Relaxed structures: Fm-3m LaS(100) on I41/amd Mo2N(001)

1 cell of LaS(100) on 1 of Mo2N(001), with [01-1] along [100]; the film is strained by +2.6% and +2.6% in the plane and −0.9% along its normal. The learned potential PET-MAD placed the film on the substrate, for up to three pairs of terminations. DFT then relaxed up to 6 Å on each side of the interface, with the rest of the substrate held and the rest of the film rigid, and the same atoms of each slab alone.

The interface (4 La, 12 Mo, 6 N and 4 S atoms), relaxed in r2SCAN+rVV10:
26
Lattice="4.2552 0 0 0 4.2552 0 0 0 34.56" pbc="T T F"
N 4.229 2.052 6.539
Mo 2.103 2.256 6.834
Mo 4.241 4.224 6.881
Mo 2.104 0.007 8.591
Mo 4.226 2.08 8.708
N 2.089 2.107 8.831
Mo 4.221 0.022 10.635
N 2.077 0.001 10.716
Mo 2.145 2.131 10.901
Mo 0 2.145 12.535
N 4.253 0.008 12.723
Mo 2.128 0.004 12.802
N 4.246 2.133 14.599
Mo 2.122 2.09 14.685
Mo 0.012 0.054 14.858
Mo 2.138 4.212 16.533
Mo 0.005 2.316 16.681
N 2.133 2.079 16.775
La 2.085 1.223 19.231
S 4.213 3.221 19.226
S 2.091 1.05 22.15
La 4.217 3.193 22.172
La 2.091 1.065 25.07
S 4.216 3.192 25.06
La 4.216 3.193 27.834
S 2.09 1.065 28.072

The strained slab of Fm-3m LaS(100) alone (4 La and 4 S atoms), relaxed in r2SCAN+rVV10:
8
Lattice="4.2552 0 0 0 4.2552 0 0 0 22.4" pbc="T T F"
S 4.21 3.306 6.745
La 2.081 1.179 6.981
La 4.211 3.3 9.75
S 2.081 1.174 9.755
S 4.21 3.293 12.643
La 2.085 1.165 12.653
La 4.21 3.294 15.417
S 2.084 1.165 15.655
